Relaxed structures: I4/mmm In(110) on C2/c Al2Ge2O7(110)

9 cells of In(110) on 2 of Al2Ge2O7(110), with [1-1-1] along [1-12]; the film is strained by +0.5% and −0.9% in the plane and +0.7% along its normal. The learned potential PET-MAD placed the film on the substrate, for up to three pairs of terminations. DFT then relaxed up to 6 Å on each side of the interface, with the rest of the substrate held and the rest of the film rigid, and the same atoms of each slab alone.

The interface (Al32Ge32In45O112), relaxed in r2SCAN+rVV10:
221
Lattice="-2.9572 9.4292 0 -10.4957 0 0 0 0 44.8" pbc="T T F"
O -6.694 3.613 6.731
O -1.446 3.613 6.731
O -6.44 0.618 7.421
O -1.192 0.618 7.421
Ge -7.13 2.161 7.535
Ge -1.882 2.161 7.535
O -8.848 2.115 7.809
O -3.601 2.115 7.809
Al -11.376 4.577 8.086
Al -6.128 4.577 8.086
O -9.766 5.119 8.052
O -4.518 5.119 8.052
O -7.94 7.618 8.732
O -2.692 7.618 8.732
O -10.373 7.612 8.792
O -5.125 7.612 8.792
Al -9.197 8.983 8.83
Al -3.949 8.983 8.83
O -11.299 2.892 9.119
O -6.051 2.892 9.119
Ge -8.973 6.212 9.143
Ge -3.726 6.212 9.143
O -7.35 5.049 9.281
O -2.102 5.049 9.281
Ge -9.647 2.067 9.373
Ge -4.399 2.067 9.373
O -10.021 0.38 9.649
O -4.773 0.38 9.649
Al -11.757 8.327 9.693
Al -6.51 8.327 9.693
O -7.446 0.249 10.101
O -2.198 0.249 10.101
O -8.786 2.976 10.515
O -3.538 2.976 10.515
Al -7.179 3.669 10.569
Al -1.932 3.669 10.569
O -9.349 5.996 10.856
O -4.101 5.996 10.856
O -11.896 7.479 11.199
O -6.648 7.479 11.199
O -6.387 2.292 11.681
O -1.139 2.292 11.681
Ge -10.847 6.246 11.733
Ge -5.599 6.246 11.733
Ge -7.071 0.651 11.786
Ge -1.823 0.651 11.786
O -11.626 4.652 11.853
O -6.378 4.652 11.853
O -8.984 8.917 12.476
O -3.736 8.917 12.476
O -8.593 0.866 12.605
O -3.345 0.866 12.605
Al -10.93 3.299 13.033
Al -5.682 3.299 13.033
O -9.354 4.014 13.164
O -4.106 4.014 13.164
O -10.441 6.756 13.37
O -5.194 6.756 13.37
Al -8.915 7.802 13.805
Al -3.667 7.802 13.805
O -7.824 6.352 13.963
O -2.577 6.352 13.963
Ge -9.188 0.838 14.245
Ge -3.941 0.838 14.245
O -10.661 1.816 14.192
O -5.413 1.816 14.192
Ge -8.306 4.687 14.331
Ge -3.058 4.687 14.331
O -6.834 3.709 14.385
O -1.586 3.709 14.385
O -12.627 8.601 14.613
O -7.379 8.601 14.613
Al -11.537 7.152 14.772
Al -6.289 7.152 14.772
O -10.01 8.198 15.206
O -4.762 8.198 15.206
O -8.141 1.51 15.412
O -2.893 1.51 15.412
Al -6.564 2.226 15.544
Al -1.316 2.226 15.544
O -8.901 4.659 15.971
O -3.654 4.659 15.971
O -11.467 6.037 16.101
O -6.22 6.037 16.101
O -5.869 0.885 16.714
O -0.622 0.885 16.714
Ge -10.435 4.859 16.779
Ge -5.187 4.859 16.779
Ge -9.579 8.714 16.842
Ge -4.331 8.714 16.842
O -11.187 3.259 16.907
O -5.939 3.259 16.907
O -8.546 7.536 17.52
O -3.299 7.536 17.52
O -11.113 8.914 17.649
O -5.865 8.914 17.649
Al -10.493 1.917 18.077
Al -5.245 1.917 18.077
O -8.916 2.633 18.208
O -3.668 2.633 18.208
O -10.004 5.375 18.414
O -4.756 5.375 18.414
Al -8.477 6.421 18.849
Al -3.229 6.421 18.849
O -7.387 4.971 19.007
O -2.139 4.971 19.007
O -10.223 0.435 19.236
O -4.975 0.435 19.236
Ge -11.708 8.886 19.289
Ge -6.46 8.886 19.289
O -6.396 2.327 19.428
O -1.148 2.327 19.428
Ge -7.868 3.305 19.375
Ge -2.62 3.305 19.375
O -12.19 7.22 19.657
O -6.942 7.22 19.657
Al -11.099 5.771 19.816
Al -5.851 5.771 19.816
O -9.572 6.817 20.25
O -4.325 6.817 20.25
O -7.703 0.129 20.456
O -2.455 0.129 20.456
Al -6.126 0.845 20.587
Al -0.879 0.845 20.587
O -8.464 3.278 21.015
O -3.216 3.278 21.015
O -11.03 4.655 21.144
O -5.782 4.655 21.144
Ge -9.992 3.484 21.824
Ge -4.744 3.485 21.823
O -8.388 8.909 21.762
O -3.135 8.907 21.766
O -10.741 1.882 21.919
O -5.492 1.883 21.917
Ge -9.151 7.315 21.9
Ge -3.904 7.315 21.901
O -8.137 6.167 22.648
O -2.897 6.168 22.661
O -10.67 7.556 22.739
O -5.424 7.562 22.732
Al -10.024 0.551 23.065
Al -4.775 0.553 23.059
O -8.438 1.237 23.104
O -3.188 1.235 23.098
O -9.567 3.938 23.472
O -4.324 3.94 23.474
Al -2.817 5.05 24.009
Al -8.071 5.068 24.011
O -6.965 3.613 24.094
O -1.699 3.603 24.093
O -5.99 1.003 24.348
Ge -7.504 1.956 24.335
Ge -2.252 1.951 24.329
O -0.746 0.99 24.353
Ge -11.227 7.478 24.388
Ge -5.98 7.493 24.381
O -12.671 8.523 24.39
O -7.43 8.524 24.368
O -11.731 5.836 24.785
O -6.475 5.848 24.778
Al -10.606 4.341 24.921
Al -5.369 4.361 24.918
O -9.14 5.327 25.401
O -3.863 5.273 25.427
Al -8.71 9.098 25.498
Al -3.457 9.095 25.517
O -10.111 8.089 25.561
O -4.862 8.091 25.557
O -8.206 1.66 25.895
O -2.978 1.721 25.884
O -10.63 3.189 26.292
O -5.473 3.212 26.286
O -10.518 0.422 27.012
O -5.198 0.4 26.972
Ge -9.508 2.005 27.091
Ge -4.313 2.033 27.052
In -3.289 5.769 27.432
In -8.873 5.755 27.497
In -6.582 3.999 28.254
In -11.374 4.342 28.372
In -11.479 7.865 28.418
In -5.683 6.982 28.513
In -1.527 0.316 28.779
In -8.274 8.455 28.768
In -3.334 2.72 29.468
In -8.423 1.849 29.67
In -5.654 1.313 30.746
In -5.07 4.854 30.918
In -2.208 6.094 30.908
In -8.299 4.57 30.955
In -11.267 3 31.112
In -9.695 7.25 31.125
In -13.111 9.254 31.099
In -6.098 8.259 31.29
In -2.042 0.927 33.353
In -9.368 1.974 33.353
In -6.198 3.022 33.353
In -3.028 4.07 33.353
In -10.354 5.117 33.353
In -7.184 6.165 33.353
In -4.014 7.213 33.353
In -11.339 8.261 33.353
In -8.169 9.308 33.353
In -7.289 0.921 35.703
In -4.119 1.969 35.703
In -0.949 3.017 35.703
In -8.275 4.064 35.703
In -5.105 5.112 35.703
In -1.935 6.16 35.703
In -9.261 7.207 35.703
In -6.091 8.255 35.703
In -2.921 9.303 35.703
In -2.041 0.925 38.055
In -9.367 1.973 38.055
In -6.197 3.021 38.055
In -3.027 4.069 38.055
In -10.352 5.116 38.055
In -7.183 6.164 38.055
In -4.013 7.212 38.055
In -11.338 8.259 38.055
In -8.168 9.307 38.055

The strained slab of I4/mmm In(110) alone (In45), relaxed in r2SCAN+rVV10:
45
Lattice="-2.9572 9.4292 0 -10.4957 0 0 0 0 22.4" pbc="T T F"
In -2.076 0.875 6.364
In -9.402 1.922 6.364
In -6.232 2.97 6.364
In -3.062 4.018 6.364
In -10.388 5.065 6.364
In -7.218 6.113 6.364
In -4.048 7.161 6.364
In -11.373 8.208 6.364
In -8.203 9.256 6.364
In -7.324 0.873 8.82
In -4.154 1.921 8.82
In -0.984 2.968 8.82
In -8.31 4.016 8.82
In -5.14 5.064 8.82
In -1.97 6.111 8.82
In -9.296 7.159 8.82
In -6.126 8.207 8.82
In -2.956 9.255 8.82
In -2.076 0.874 11.191
In -9.402 1.921 11.191
In -6.232 2.969 11.191
In -3.062 4.017 11.191
In -10.387 5.064 11.191
In -7.217 6.112 11.191
In -4.048 7.16 11.191
In -11.373 8.207 11.191
In -8.203 9.255 11.191
In -7.323 0.868 13.541
In -4.153 1.916 13.541
In -0.983 2.964 13.541
In -8.309 4.011 13.541
In -5.139 5.059 13.541
In -1.969 6.107 13.541
In -9.294 7.154 13.541
In -6.124 8.202 13.541
In -2.954 9.25 13.541
In -2.075 0.872 15.893
In -9.4 1.92 15.893
In -6.23 2.968 15.893
In -3.061 4.015 15.893
In -10.386 5.063 15.893
In -7.216 6.111 15.893
In -4.046 7.158 15.893
In -11.372 8.206 15.893
In -8.202 9.254 15.893
